Relaxed structures: P-3m1 CaZn2P2(0001) on P63/mmc InSe(0001)

1 cell of CaZn2P2(0001) on 1 of InSe(0001), with [1-210] along [11-20]; the film is strained by +0.5% and +0.5% in the plane and −0.2% along its normal. The learned potential PET-MAD placed the film on the substrate, for up to three pairs of terminations. DFT then relaxed up to 6 Å on each side of the interface, with the rest of the substrate held and the rest of the film rigid, and the same atoms of each slab alone.

The strained slab of P-3m1 CaZn2P2(0001) alone (4 Ca, 8 P and 8 Zn atoms), relaxed in r2SCAN+rVV10:
20
Lattice="4.0256 0 0 -2.0128 3.4863 0 0 0 38.4" pbc="T T F"
Zn -0.021 2.32 6.802
P 1.992 3.482 7.148
Ca 1.992 1.157 9.044
P -0.02 2.32 10.822
Zn 1.993 3.482 11.52
Zn -0.02 2.32 13.325
P 1.993 3.482 14.028
Ca 1.993 1.157 15.811
P -0.02 2.32 17.594
Zn 1.993 3.482 18.297
Zn -0.02 2.32 20.102
P 1.993 3.482 20.805
Ca 1.993 1.157 22.588
P -0.02 2.32 24.372
Zn 1.993 3.482 25.075
Zn -0.02 2.32 26.879
P 1.993 3.481 27.573
Ca 1.993 1.157 29.337
P -0.022 2.317 31.243
Zn 1.991 3.48 31.593
